Relaxed structures from a DFT study of a Si vacancy near the interface of SiO2 on 4H-SiC(11-20)

They can include metastable forms and reference structures, such as a clean host or a free molecule. Learned potentials proposed many of the starting structures, and made any amorphous part.

A periodic cell (C80H4O57Si105, charge -4), relaxed in r2SCAN:
246
Lattice="10.6618 0 0 0 10.0772 0 0.455 0.5969 26.1351" pbc="T T T"
C 8.101 2.11 0.513
Si 2.819 0.144 0.648
C 2.823 2.074 0.589
C 6.383 9.532 0.573
Si 8.093 0.192 0.719
Si 4.571 5.182 0.745
C 4.552 7.07 0.666
C 10.054 7.217 0.731
Si 6.346 7.635 0.677
C 1.102 9.513 0.748
Si 1.024 2.632 0.801
Si 6.319 2.707 0.794
C 0.934 4.527 0.779
C 6.329 4.578 0.812
Si 9.917 5.346 0.803
Si 1.178 7.669 0.901
Si 5.457 0.135 2.202
Si 0.129 0.161 2.225
Si 3.706 2.656 2.223
Si 9.017 2.716 2.164
C 3.679 4.546 2.245
C 7.282 7.072 2.19
Si 9.028 7.78 2.238
C 3.667 9.612 2.197
C 9.038 9.663 2.191
C 0.121 2.048 2.266
C 5.457 2.033 2.258
C 9.03 4.606 2.268
Si 1.912 5.16 2.31
Si 7.248 5.219 2.317
Si 3.721 7.724 2.283
C 1.977 7.03 2.375
C 6.438 9.558 3.528
Si 8.064 0.174 3.746
C 2.791 2.053 3.747
C 8.13 2.08 3.716
C 1.004 9.613 3.746
Si 2.827 0.146 3.81
Si 6.319 2.645 3.843
Si 1.025 2.667 3.809
C 1.006 4.551 3.821
C 6.356 4.58 3.797
Si 4.584 5.207 3.805
Si 9.903 5.211 3.815
C 4.608 7.099 3.779
C 9.904 7.112 3.779
Si 1.026 7.731 3.84
Si 6.367 7.793 3.758
Si 0.116 0.154 5.309
C 0.124 2.053 5.332
C 5.462 2.198 5.329
Si 3.745 2.652 5.3
Si 9.001 2.676 5.292
C 3.66 4.583 5.323
C 9.01 4.573 5.334
Si 1.908 5.208 5.342
Si 7.224 5.219 5.336
C 7.24 7.111 5.307
Si 8.995 7.745 5.313
Si 3.697 7.795 5.313
C 3.543 9.568 5.301
C 8.998 9.624 5.294
C 1.898 7.078 5.353
C 2.79 2.056 6.843
C 8.124 2.062 6.844
Si 6.321 2.663 6.804
Si 4.585 5.215 6.837
C 4.58 7.101 6.848
Si 6.348 7.796 6.835
Si 2.822 10.224 6.784
Si 8.062 10.232 6.831
Si 1.028 2.672 6.859
C 1.012 4.564 6.881
C 6.362 4.589 6.894
Si 9.902 5.208 6.856
C 9.9 7.104 6.861
Si 1.016 7.739 6.855
C 0.995 9.62 6.879
C 6.422 9.568 6.981
Si 5.479 10.228 8.323
C 5.456 2.058 8.406
C 10.785 2.06 8.421
Si 3.689 2.67 8.353
Si 9.005 2.678 8.365
C 3.687 4.567 8.396
C 9.021 4.568 8.404
Si 1.917 5.205 8.389
Si 7.245 5.215 8.392
C 1.915 7.1 8.406
C 7.254 7.083 8.407
Si 3.699 7.735 8.353
Si 9.007 7.742 8.38
C 3.682 9.61 8.388
C 9.031 9.623 8.407
Si 10.782 10.24 8.391
C 2.787 2.054 9.918
C 8.114 2.059 9.935
Si 1.015 2.683 9.937
Si 6.334 2.676 9.918
Si 4.585 5.201 9.908
Si 9.914 5.206 9.909
C 4.589 7.093 9.91
C 9.924 7.1 9.934
Si 1.032 7.73 9.919
Si 6.366 7.739 9.898
Si 2.801 10.235 9.899
Si 8.107 10.235 9.903
C 1.028 4.572 9.955
C 6.355 4.565 9.952
C 1.022 9.619 9.955
C 6.332 9.62 9.971
Si 3.667 2.673 11.427
Si 8.996 2.684 11.449
Si 3.707 7.712 11.417
Si 9.046 7.733 11.449
C 5.439 2.062 11.504
C 10.768 2.076 11.527
C 3.693 4.557 11.473
C 9.031 4.574 11.467
Si 1.929 5.206 11.468
Si 7.252 5.205 11.454
C 1.93 7.099 11.473
C 7.279 7.1 11.461
C 3.678 9.599 11.478
C 9.006 9.618 11.473
Si 5.444 10.244 11.464
Si 10.781 10.251 11.468
C 2.731 2.03 12.931
C 4.65 7.032 12.914
C 8.078 2.042 13.009
Si 6.323 2.682 13.037
C 6.376 4.566 13.037
Si 4.596 5.156 12.994
Si 9.945 5.226 12.963
C 9.953 7.108 13.018
Si 1.072 7.74 13.003
Si 6.385 7.739 12.95
C 0.998 9.615 13.03
C 6.305 9.627 13.025
Si 2.766 10.226 12.989
Si 8.083 10.22 12.987
Si 1.013 2.718 13.058
C 1.077 4.617 13.062
Si 3.562 2.589 14.44
Si 8.967 2.726 14.44
Si 3.858 7.676 14.398
C 9.033 4.607 14.491
Si 7.279 5.297 14.498
C 2.074 7.202 14.543
C 7.26 7.158 14.518
Si 9.02 7.699 14.526
C 3.721 9.518 14.496
C 8.987 9.553 14.485
Si 10.696 10.21 14.516
C 5.35 2.036 14.582
C 10.711 2.031 14.6
C 3.72 4.495 14.6
Si 1.985 5.32 14.594
Si 5.45 10.217 14.59
H 8.494 9.928 15.389
H 2.875 2.091 15.651
O 0.959 5.055 15.841
O 4.754 7.261 15.754
O 3.056 9.473 15.831
O 5.469 2.696 15.904
O 6.433 5.009 15.878
Si 10.011 5.312 15.911
O 9.695 6.922 15.873
O 0.558 9.465 15.887
O 6.187 9.466 15.873
O 8.437 2.345 15.977
O 0.328 2.421 16.022
Si 4.983 4.286 15.983
Si 6.292 7.817 15.972
Si 1.781 8.402 15.952
Si 9.669 2.811 16.946
O 9.601 4.431 17.233
O 4.355 4.62 17.432
O 6.933 7.485 17.443
O 1.661 7.599 17.35
O 9.642 2.077 18.357
Si 1.745 7.797 18.94
Si 7.17 8.123 18.919
Si 4.563 4.28 18.983
O 8.619 8.869 18.982
O 3.323 8.051 19.207
O 5.873 9.073 19.163
O 3.981 2.825 19.293
O 6.133 4.296 19.343
O 0.646 8.926 19.345
O 3.726 10.442 19.621
O 1.422 6.479 19.834
Si 9.311 2.115 19.933
O 3.775 5.336 19.895
Si 4.419 9.031 19.866
Si 9.851 9.203 20.009
O 7.193 7.077 20.141
O 7.762 2.444 20.203
Si 3.306 1.749 20.263
O 1.711 1.978 20.264
O 9.7 0.658 20.465
O 10.18 3.209 20.734
Si 6.866 3.701 20.666
Si 2.488 5.707 20.796
Si 0.998 2.972 21.331
O 7.743 4.875 21.319
O 1.767 4.393 21.37
O 9.773 8.38 21.38
O 4.594 8.647 21.418
Si 7.182 6.361 21.599
O 5.758 3.297 21.738
O 3.732 1.781 21.809
O 3.028 6.617 22.018
O 5.661 6.368 22.156
Si 4.415 7.377 22.417
Si 5.016 2.221 22.686
O 8.13 7.024 22.709
O 1.019 2.303 22.797
Si 9.021 8.369 22.823
O 5.97 0.961 22.899
O 8.039 9.621 23.029
Si 7.242 0.678 23.891
O 8.108 2.055 23.892
O 4.408 7.902 23.918
O 4.537 2.894 24.042
O 10.053 3.777 24.037
O 10.153 8.292 23.962
Si 0.867 3.142 24.195
O 2.249 4.008 24.316
O 7.611 4.577 24.418
Si 8.653 3.315 24.781
Si 3.646 3.655 25.164
O 6.49 10.415 25.279
O 7.431 7.409 25.44
Si 3.974 8.354 25.422
Si 10.299 8.986 25.433
O 4.324 5.092 25.526
Si 7.758 5.791 25.534
O 0.958 9.966 25.518
O 3.882 9.993 25.472
O 9.126 10.109 25.489
O 0.764 2.458 25.644
H 6.035 2.87 25.736
O 9.375 5.641 25.686
O 2.475 7.748 25.694
H 1.925 5.527 26.054

A periodic cell (C80H4O57Si105, charge -3, net moment 1 μB), relaxed in r2SCAN:
246
Lattice="10.6618 0 0 0 10.0772 0 0.455 0.5969 26.1351" pbc="T T T"
C 8.102 2.108 0.511
Si 2.817 0.143 0.64
C 2.824 2.074 0.586
C 6.387 9.529 0.569
Si 8.097 0.191 0.714
Si 4.57 5.184 0.736
C 4.552 7.07 0.663
C 10.053 7.217 0.731
Si 6.345 7.631 0.673
C 1.1 9.512 0.745
Si 1.024 2.631 0.79
Si 6.322 2.708 0.776
C 0.933 4.526 0.777
C 6.331 4.579 0.811
Si 9.918 5.348 0.797
Si 1.178 7.669 0.895
Si 9.021 2.716 2.149
Si 5.459 0.13 2.187
Si 0.129 0.159 2.219
C 5.456 2.032 2.246
Si 3.701 2.66 2.208
C 3.68 4.548 2.243
C 7.276 7.074 2.199
Si 9.032 7.777 2.234
C 3.667 9.614 2.195
C 9.037 9.661 2.192
C 0.121 2.047 2.26
C 9.03 4.607 2.266
Si 1.91 5.162 2.303
Si 7.249 5.216 2.311
Si 3.72 7.723 2.274
C 1.977 7.03 2.373
C 6.432 9.578 3.541
Si 8.074 0.169 3.741
C 2.784 2.054 3.739
C 8.138 2.078 3.712
C 1.004 9.612 3.744
Si 2.82 0.146 3.799
Si 6.349 2.643 3.784
Si 1.014 2.669 3.801
C 1.008 4.554 3.82
C 6.349 4.567 3.807
Si 4.579 5.21 3.796
Si 9.904 5.213 3.811
C 4.609 7.103 3.779
C 9.906 7.112 3.779
Si 1.028 7.729 3.835
Si 6.368 7.8 3.757
Si 0.118 0.153 5.308
C 0.124 2.054 5.33
C 5.459 2.246 5.327
Si 3.678 2.654 5.298
Si 9.007 2.681 5.291
C 3.673 4.574 5.322
C 9.01 4.576 5.333
Si 1.906 5.21 5.341
Si 7.229 5.222 5.335
C 7.24 7.114 5.306
Si 9 7.745 5.313
Si 3.703 7.804 5.311
C 3.554 9.594 5.299
C 9 9.625 5.295
C 1.909 7.084 5.351
C 2.783 2.058 6.847
C 8.132 2.063 6.847
Si 4.581 5.22 6.845
C 4.582 7.108 6.845
Si 6.348 7.806 6.832
Si 2.815 10.224 6.793
Si 8.074 10.231 6.838
Si 1.018 2.676 6.864
Si 6.351 2.664 6.862
C 1.013 4.568 6.88
C 6.355 4.58 6.882
Si 9.903 5.211 6.858
C 9.903 7.105 6.859
Si 1.019 7.738 6.859
C 0.996 9.62 6.877
C 6.416 9.595 6.968
Si 5.479 10.228 8.338
C 5.456 2.06 8.414
C 10.786 2.061 8.422
Si 3.684 2.676 8.364
Si 9.011 2.681 8.377
C 3.687 4.571 8.396
C 9.02 4.571 8.403
Si 1.915 5.208 8.395
Si 7.245 5.216 8.396
C 1.915 7.102 8.406
C 7.25 7.089 8.397
Si 3.698 7.737 8.359
Si 9.01 7.74 8.383
C 3.682 9.613 8.388
C 9.031 9.623 8.406
Si 10.784 10.239 8.396
C 2.788 2.056 9.918
C 8.115 2.061 9.937
Si 1.015 2.685 9.944
Si 6.337 2.679 9.934
Si 4.583 5.204 9.916
Si 9.914 5.208 9.916
C 4.588 7.096 9.91
C 9.923 7.102 9.933
Si 1.032 7.731 9.925
Si 6.365 7.737 9.904
Si 2.8 10.236 9.906
Si 8.11 10.236 9.91
C 1.028 4.574 9.954
C 6.356 4.569 9.95
C 1.022 9.621 9.955
C 6.333 9.62 9.969
Si 3.667 2.675 11.434
Si 3.706 7.713 11.423
C 5.44 2.063 11.505
C 10.77 2.077 11.527
Si 8.998 2.686 11.457
C 3.694 4.559 11.473
C 9.032 4.575 11.467
Si 1.929 5.208 11.473
Si 7.253 5.207 11.46
C 1.929 7.101 11.473
C 7.278 7.102 11.459
Si 9.047 7.734 11.454
C 3.677 9.601 11.477
C 9.006 9.62 11.473
Si 5.444 10.245 11.469
Si 10.782 10.253 11.474
C 2.732 2.031 12.931
C 4.649 7.034 12.914
C 8.08 2.044 13.009
Si 6.325 2.684 13.043
C 6.376 4.568 13.036
Si 4.596 5.157 13.001
Si 9.946 5.228 12.968
C 9.953 7.11 13.018
Si 1.072 7.741 13.009
Si 6.384 7.739 12.955
C 0.998 9.617 13.03
C 6.305 9.628 13.023
Si 2.765 10.227 12.993
Si 8.084 10.222 12.992
Si 1.014 2.72 13.064
C 1.078 4.618 13.062
Si 3.563 2.591 14.445
Si 8.968 2.727 14.445
Si 3.858 7.677 14.402
C 9.034 4.608 14.491
Si 7.281 5.298 14.501
C 2.074 7.203 14.544
C 7.261 7.159 14.517
Si 9.02 7.7 14.531
C 3.721 9.519 14.497
C 8.987 9.555 14.486
Si 10.697 10.211 14.52
C 5.351 2.037 14.584
C 10.712 2.032 14.601
C 3.721 4.496 14.601
Si 1.987 5.322 14.599
Si 5.45 10.218 14.594
H 8.495 9.929 15.39
H 2.873 2.089 15.65
O 0.959 5.054 15.841
O 4.755 7.26 15.753
O 3.057 9.474 15.83
O 5.468 2.695 15.903
O 6.433 5.008 15.877
Si 10.012 5.312 15.916
O 9.697 6.922 15.871
O 0.558 9.464 15.887
O 6.189 9.465 15.871
O 8.438 2.345 15.977
O 0.328 2.423 16.021
Si 4.983 4.287 15.989
Si 6.293 7.816 15.976
Si 1.782 8.402 15.958
Si 9.669 2.809 16.95
O 9.6 4.429 17.234
O 4.354 4.622 17.434
O 6.936 7.481 17.442
O 1.661 7.596 17.351
O 9.642 2.073 18.358
Si 1.745 7.793 18.943
Si 7.171 8.119 18.921
Si 4.561 4.279 18.986
O 8.62 8.865 18.979
O 3.323 8.045 19.209
O 5.873 9.067 19.161
O 3.978 2.824 19.291
O 6.132 4.294 19.345
O 0.647 8.923 19.346
O 3.727 10.439 19.619
O 1.419 6.475 19.836
Si 9.309 2.109 19.934
O 3.774 5.335 19.899
Si 4.419 9.028 19.864
Si 9.851 9.199 20.007
O 7.196 7.074 20.143
O 7.76 2.438 20.203
Si 3.303 1.745 20.257
O 1.708 1.973 20.259
O 9.698 0.654 20.468
O 10.177 3.205 20.736
Si 6.867 3.696 20.664
Si 2.485 5.703 20.797
Si 0.997 2.969 21.324
O 7.743 4.869 21.323
O 1.767 4.389 21.375
O 9.768 8.375 21.379
O 4.595 8.645 21.418
Si 7.182 6.355 21.598
O 5.761 3.29 21.741
O 3.726 1.779 21.807
O 3.026 6.613 22.022
O 5.661 6.363 22.158
Si 4.415 7.372 22.41
Si 5.011 2.215 22.679
O 8.127 7.015 22.716
O 1.018 2.298 22.795
Si 9.018 8.36 22.818
O 5.959 0.952 22.906
O 8.036 9.611 23.04
Si 7.234 0.67 23.887
O 8.102 2.046 23.896
O 4.411 7.896 23.916
O 4.537 2.887 24.043
O 10.052 3.775 24.038
O 10.15 8.284 23.962
Si 0.866 3.136 24.185
O 2.244 4.008 24.32
O 7.607 4.57 24.421
Si 8.653 3.309 24.769
Si 3.645 3.654 25.152
O 6.489 10.415 25.286
O 7.434 7.407 25.445
Si 3.973 8.351 25.411
Si 10.301 8.982 25.424
O 4.324 5.089 25.526
Si 7.761 5.789 25.525
O 0.962 9.961 25.516
O 3.883 9.99 25.471
O 9.132 10.108 25.492
O 0.764 2.454 25.64
H 6.03 2.866 25.727
O 9.376 5.641 25.685
O 2.476 7.744 25.695
H 1.922 5.526 26.051

A periodic cell (C80H4O57Si105, charge -2), relaxed in r2SCAN:
246
Lattice="10.6618 0 0 0 10.0772 0 0.455 0.5969 26.1351" pbc="T T T"
C 8.1 2.085 0.52
C 6.409 9.476 0.504
Si 2.811 0.132 0.614
C 2.819 2.061 0.589
Si 8.115 0.172 0.683
Si 4.57 5.164 0.742
C 4.553 7.05 0.662
C 10.054 7.186 0.717
Si 6.35 7.588 0.658
C 1.105 9.489 0.727
Si 1.018 2.619 0.784
Si 6.329 2.697 0.81
C 0.932 4.509 0.785
C 6.333 4.567 0.845
Si 9.914 5.318 0.802
Si 1.179 7.644 0.883
Si 5.435 0.075 2.019
C 9.076 9.616 2.148
Si 0.154 0.152 2.196
C 5.424 1.939 2.213
Si 3.702 2.65 2.209
Si 8.998 2.7 2.158
C 7.261 7.117 2.229
Si 9.048 7.742 2.218
C 3.663 9.586 2.171
C 0.112 2.04 2.26
C 3.686 4.539 2.255
C 9.012 4.598 2.283
Si 1.911 5.145 2.304
Si 3.709 7.701 2.262
Si 7.221 5.202 2.367
C 1.974 7.013 2.369
C 6.453 9.748 3.519
Si 8.236 0.119 3.693
C 8.156 1.998 3.72
C 2.783 2.058 3.739
C 1.018 9.61 3.735
Si 2.821 0.156 3.772
Si 6.292 1.714 3.843
Si 1.007 2.672 3.799
C 1.005 4.554 3.826
Si 4.585 5.213 3.813
Si 9.899 5.208 3.817
C 4.604 7.144 3.785
C 9.909 7.107 3.779
Si 1.03 7.723 3.826
Si 6.358 7.858 3.786
C 6.321 4.669 3.871
Si 0.142 0.168 5.307
C 0.119 2.066 5.33
C 5.45 2.251 5.338
Si 3.67 2.695 5.29
Si 8.989 2.689 5.285
C 3.661 4.602 5.333
C 9 4.587 5.338
Si 1.897 5.222 5.348
Si 7.217 5.242 5.348
C 7.245 7.165 5.32
Si 9.018 7.741 5.323
Si 3.696 7.802 5.314
C 3.546 9.609 5.293
C 9.031 9.615 5.295
C 1.904 7.101 5.352
Si 2.822 0.184 6.808
Si 8.099 0.183 6.834
C 2.787 2.087 6.844
C 8.132 2.085 6.846
C 4.582 7.135 6.846
Si 6.351 7.82 6.843
Si 1.014 2.699 6.864
Si 6.361 2.712 6.862
C 1.009 4.587 6.885
C 6.353 4.615 6.901
Si 4.577 5.243 6.856
Si 9.899 5.221 6.865
C 9.909 7.114 6.864
Si 1.023 7.752 6.866
C 1.012 9.637 6.873
C 6.424 9.632 6.967
Si 5.478 0.195 8.353
C 5.459 2.097 8.41
C 10.788 2.084 8.421
Si 3.683 2.709 8.371
Si 9.012 2.707 8.384
C 3.685 4.601 8.402
C 9.017 4.595 8.409
Si 1.912 5.231 8.403
Si 7.242 5.243 8.411
C 1.918 7.126 8.407
C 7.249 7.125 8.399
Si 3.698 7.761 8.368
Si 9.017 7.759 8.387
C 3.688 9.642 8.386
C 9.034 9.644 8.395
Si 10.794 10.265 8.396
C 2.789 2.083 9.916
C 8.117 2.087 9.935
Si 6.34 2.711 9.941
Si 4.583 5.231 9.927
Si 9.914 5.232 9.924
C 4.589 7.124 9.911
C 9.923 7.127 9.933
Si 1.033 7.755 9.93
Si 6.365 7.764 9.914
Si 2.801 10.264 9.912
Si 8.117 10.264 9.913
Si 1.015 2.711 9.95
C 1.027 4.599 9.957
C 6.357 4.599 9.958
C 1.023 9.645 9.951
C 6.338 9.649 9.96
Si 3.668 2.702 11.439
Si 3.706 7.739 11.429
C 5.442 2.09 11.502
C 10.772 2.103 11.527
Si 9 2.712 11.463
C 3.694 4.586 11.476
C 9.033 4.601 11.47
Si 1.928 5.233 11.481
Si 7.255 5.233 11.471
C 1.929 7.127 11.473
C 7.279 7.129 11.459
Si 9.049 7.759 11.46
C 3.679 9.627 11.474
C 9.008 9.645 11.468
Si 5.445 10.274 11.471
Si 10.784 10.279 11.478
C 2.733 2.057 12.931
C 4.65 7.059 12.913
C 8.082 2.069 13.008
Si 6.328 2.71 13.046
C 6.377 4.593 13.039
Si 4.597 5.183 13.008
Si 9.947 5.253 12.976
C 9.953 7.135 13.018
Si 1.072 7.766 13.013
Si 6.385 7.764 12.96
C 0.999 9.642 13.029
C 6.306 9.653 13.018
Si 8.085 10.248 12.994
Si 2.766 10.254 12.996
Si 1.016 2.746 13.07
C 1.079 4.644 13.065
Si 3.565 2.615 14.448
Si 8.97 2.752 14.449
Si 3.857 7.703 14.403
C 9.035 4.633 14.494
Si 7.282 5.323 14.508
C 2.074 7.227 14.542
C 7.261 7.183 14.516
Si 9.021 7.724 14.536
C 3.722 9.544 14.495
C 8.988 9.579 14.484
Si 10.697 10.236 14.525
C 5.353 2.061 14.583
C 10.714 2.056 14.604
C 3.722 4.521 14.604
Si 1.988 5.347 14.605
Si 5.45 10.242 14.595
H 8.494 9.955 15.387
H 2.871 2.11 15.65
O 0.959 5.077 15.843
O 4.754 7.283 15.75
O 3.057 9.499 15.826
O 5.471 2.717 15.899
O 6.433 5.032 15.88
Si 10.013 5.334 15.923
O 9.698 6.945 15.872
O 0.558 9.484 15.886
O 6.191 9.487 15.866
O 0.327 2.446 16.022
O 8.437 2.366 15.976
Si 4.985 4.308 15.995
Si 6.291 7.839 15.977
Si 1.784 8.425 15.961
Si 9.666 2.827 16.955
O 9.598 4.448 17.236
O 1.673 7.608 17.346
O 4.354 4.633 17.439
O 6.933 7.498 17.438
O 9.636 2.085 18.358
Si 1.756 7.789 18.941
Si 7.173 8.13 18.919
Si 4.561 4.265 18.988
O 8.625 8.868 18.971
O 3.338 8.021 19.21
O 5.876 9.078 19.166
O 4.003 2.794 19.269
O 6.131 4.292 19.349
O 0.66 8.923 19.341
O 3.696 10.418 19.626
O 1.42 6.469 19.827
Si 9.304 2.103 19.934
O 3.759 5.295 19.915
Si 4.419 9.021 19.864
Si 9.861 9.196 19.994
O 7.199 7.076 20.136
Si 3.301 1.741 20.244
O 1.711 2 20.246
O 7.753 2.423 20.21
O 9.706 0.648 20.461
O 10.165 3.198 20.746
Si 6.868 3.689 20.664
Si 2.474 5.697 20.8
Si 0.99 2.973 21.322
O 7.749 4.863 21.316
O 1.737 4.402 21.401
O 9.776 8.362 21.362
O 4.6 8.642 21.42
Si 7.183 6.347 21.584
O 3.725 1.784 21.796
O 5.77 3.293 21.755
O 3.024 6.611 22.019
O 5.663 6.35 22.147
Si 4.419 7.36 22.397
Si 5.008 2.21 22.67
O 8.125 7.003 22.71
O 1.02 2.287 22.79
Si 9.025 8.34 22.794
O 5.954 0.94 22.892
O 8.047 9.596 23.023
Si 7.233 0.65 23.852
O 8.098 2.023 23.904
O 4.425 7.872 23.913
O 10.153 8.256 23.947
O 10.047 3.753 24.043
O 4.537 2.858 24.051
Si 0.865 3.118 24.179
O 2.241 3.995 24.33
O 7.592 4.54 24.439
Si 8.649 3.287 24.767
Si 3.646 3.639 25.148
O 6.496 10.372 25.257
Si 3.978 8.329 25.396
Si 10.309 8.953 25.401
O 4.329 5.069 25.535
Si 7.762 5.749 25.542
O 7.449 7.367 25.456
O 0.97 9.932 25.504
O 3.892 9.971 25.463
O 9.152 10.092 25.473
O 0.762 2.434 25.639
O 9.375 5.596 25.696
O 2.483 7.722 25.691
H 6.031 2.878 25.756
H 1.912 5.512 26.054

A periodic cell (C80H4O57Si105, charge -2), relaxed in r2SCAN:
246
Lattice="10.6618 0 0 0 10.0772 0 0.455 0.5969 26.1351" pbc="T T T"
C 8.109 2.113 0.511
Si 2.808 0.145 0.628
C 2.827 2.071 0.584
C 6.393 9.531 0.559
Si 8.104 0.202 0.706
Si 4.573 5.182 0.728
C 4.55 7.07 0.659
C 10.049 7.219 0.733
Si 6.343 7.631 0.66
C 1.092 9.51 0.746
Si 1.026 2.63 0.781
Si 6.33 2.718 0.773
C 0.935 4.526 0.774
C 6.337 4.589 0.808
Si 9.921 5.349 0.79
Si 1.174 7.666 0.892
Si 5.448 0.147 2.147
Si 9.027 2.723 2.144
Si 0.129 0.164 2.222
C 5.465 2.038 2.245
Si 3.708 2.657 2.2
C 3.683 4.543 2.238
C 7.271 7.094 2.202
Si 9.034 7.777 2.233
C 3.669 9.608 2.182
C 9.024 9.661 2.206
C 0.128 2.048 2.261
C 9.032 4.615 2.264
Si 1.913 5.156 2.296
Si 7.249 5.223 2.308
Si 3.718 7.712 2.262
C 1.977 7.027 2.371
C 6.415 9.576 3.525
Si 8.081 0.194 3.749
C 2.807 2.043 3.743
C 8.144 2.088 3.71
Si 2.839 0.144 3.772
Si 6.349 2.648 3.803
Si 1.028 2.663 3.8
C 1.014 4.546 3.817
C 6.357 4.576 3.799
Si 4.584 5.192 3.789
Si 9.908 5.211 3.808
C 4.603 7.085 3.773
C 9.905 7.113 3.78
Si 1.03 7.717 3.833
Si 6.354 7.773 3.759
C 1.019 9.605 3.757
Si 0.121 0.158 5.308
C 0.13 2.053 5.329
C 5.504 2.199 5.327
Si 3.73 2.643 5.298
Si 9.013 2.689 5.29
C 3.683 4.563 5.321
C 9.014 4.581 5.332
Si 1.91 5.188 5.34
Si 7.228 5.218 5.335
C 7.234 7.12 5.307
Si 3.695 7.729 5.31
Si 9.001 7.744 5.313
C 3.545 9.522 5.299
C 8.993 9.628 5.295
C 1.899 7.063 5.351
Si 8.08 0.179 6.831
C 2.804 2.047 6.841
C 8.138 2.072 6.847
Si 6.35 2.671 6.842
Si 6.332 7.775 6.835
Si 2.829 10.221 6.819
Si 1.03 2.671 6.863
C 1.019 4.561 6.88
C 6.362 4.588 6.888
Si 4.584 5.202 6.851
Si 9.907 5.209 6.86
C 4.575 7.09 6.85
C 9.902 7.106 6.857
Si 1.021 7.726 6.861
C 1.008 9.613 6.863
C 6.394 9.593 6.99
C 5.461 2.069 8.414
C 10.793 2.062 8.417
Si 3.689 2.676 8.371
Si 9.015 2.688 8.381
C 3.688 4.568 8.399
C 9.023 4.578 8.403
Si 1.916 5.203 8.4
Si 7.245 5.219 8.399
C 1.913 7.1 8.406
C 7.246 7.104 8.394
Si 3.693 7.727 8.37
Si 9.011 7.74 8.384
C 3.679 9.609 8.399
C 9.017 9.624 8.392
Si 5.46 10.249 8.377
Si 10.787 10.245 8.392
C 2.788 2.057 9.918
C 8.119 2.067 9.935
Si 1.016 2.687 9.95
Si 6.341 2.688 9.938
Si 4.584 5.204 9.923
Si 9.915 5.211 9.921
C 4.587 7.097 9.911
C 9.918 7.106 9.931
Si 1.028 7.731 9.929
Si 6.362 7.74 9.913
C 1.012 9.622 9.949
Si 2.791 10.24 9.918
Si 8.112 10.245 9.916
C 1.028 4.576 9.954
C 6.359 4.577 9.951
C 6.334 9.625 9.967
Si 3.667 2.679 11.439
Si 3.703 7.715 11.43
C 5.442 2.069 11.503
C 10.771 2.081 11.526
Si 9 2.691 11.462
C 3.694 4.563 11.474
C 9.033 4.58 11.468
Si 1.928 5.21 11.479
Si 7.254 5.211 11.467
C 1.926 7.105 11.472
C 7.277 7.107 11.458
Si 9.046 7.738 11.459
C 3.674 9.604 11.477
C 9.004 9.624 11.47
Si 5.44 10.253 11.476
Si 10.779 10.258 11.478
C 2.733 2.036 12.932
C 4.647 7.038 12.914
C 8.081 2.049 13.008
Si 6.326 2.69 13.047
C 6.376 4.573 13.036
Si 4.596 5.161 13.007
Si 9.946 5.232 12.973
C 9.951 7.115 13.017
Si 1.07 7.745 13.014
Si 6.382 7.743 12.96
C 0.995 9.621 13.028
C 6.303 9.633 13.021
Si 2.763 10.232 12.999
Si 8.081 10.228 12.995
Si 1.015 2.725 13.069
C 1.078 4.623 13.063
Si 3.563 2.595 14.449
Si 8.969 2.732 14.448
Si 3.856 7.682 14.406
C 9.034 4.613 14.492
Si 7.282 5.303 14.506
C 2.072 7.207 14.543
C 7.259 7.163 14.516
Si 9.019 7.704 14.534
C 3.719 9.523 14.499
C 8.985 9.559 14.484
Si 10.695 10.217 14.523
C 5.352 2.042 14.585
C 10.713 2.037 14.602
C 3.721 4.5 14.602
Si 1.987 5.326 14.604
Si 5.448 10.223 14.599
H 8.492 9.934 15.388
H 2.869 2.09 15.65
O 0.958 5.057 15.841
O 4.754 7.263 15.752
O 3.056 9.477 15.83
O 5.467 2.699 15.902
O 6.432 5.012 15.878
Si 10.012 5.316 15.921
O 9.697 6.926 15.87
O 0.557 9.467 15.884
O 6.19 9.467 15.868
O 8.438 2.347 15.976
O 0.328 2.428 16.019
Si 4.983 4.291 15.995
Si 6.291 7.819 15.98
Si 1.78 8.405 15.963
Si 9.669 2.81 16.953
O 9.597 4.431 17.234
O 4.35 4.625 17.436
O 6.935 7.482 17.442
O 1.657 7.596 17.352
O 9.647 2.07 18.357
Si 1.741 7.791 18.946
Si 7.168 8.122 18.922
Si 4.557 4.277 18.989
O 8.617 8.867 18.977
O 3.321 8.036 19.209
O 5.868 9.067 19.157
O 3.991 2.813 19.285
O 6.128 4.304 19.347
O 0.644 8.923 19.347
O 3.712 10.431 19.62
O 1.412 6.473 19.838
Si 9.306 2.107 19.932
O 3.762 5.321 19.906
Si 4.414 9.024 19.861
Si 9.848 9.2 20.004
O 7.195 7.079 20.147
Si 3.3 1.744 20.25
O 7.755 2.439 20.193
O 1.708 1.986 20.252
O 9.693 0.653 20.47
O 10.169 3.202 20.741
Si 6.867 3.698 20.658
Si 2.475 5.701 20.801
Si 0.992 2.971 21.321
O 7.743 4.868 21.323
O 1.751 4.394 21.391
O 9.761 8.375 21.378
O 4.595 8.643 21.416
Si 7.18 6.352 21.596
O 5.768 3.286 21.742
O 3.722 1.781 21.802
O 3.021 6.612 22.024
O 5.66 6.358 22.161
Si 4.413 7.368 22.402
Si 5.008 2.214 22.669
O 8.122 7.01 22.723
O 1.017 2.292 22.792
Si 9.013 8.355 22.813
O 5.95 0.946 22.911
O 8.031 9.604 23.057
Si 7.226 0.671 23.881
O 8.1 2.042 23.901
O 4.411 7.892 23.914
O 4.541 2.881 24.043
O 10.055 3.775 24.041
O 10.147 8.279 23.961
Si 0.868 3.131 24.177
O 2.244 4.006 24.325
O 7.607 4.569 24.42
Si 8.655 3.309 24.758
Si 3.648 3.652 25.142
O 6.487 10.428 25.295
O 7.441 7.413 25.447
Si 3.967 8.347 25.399
Si 10.302 8.978 25.416
O 4.327 5.085 25.525
Si 7.766 5.792 25.514
O 0.965 9.956 25.518
O 3.876 9.986 25.471
O 9.141 10.11 25.5
O 0.766 2.449 25.638
H 6.037 2.874 25.728
O 9.379 5.646 25.68
O 2.473 7.741 25.697
H 1.923 5.523 26.045
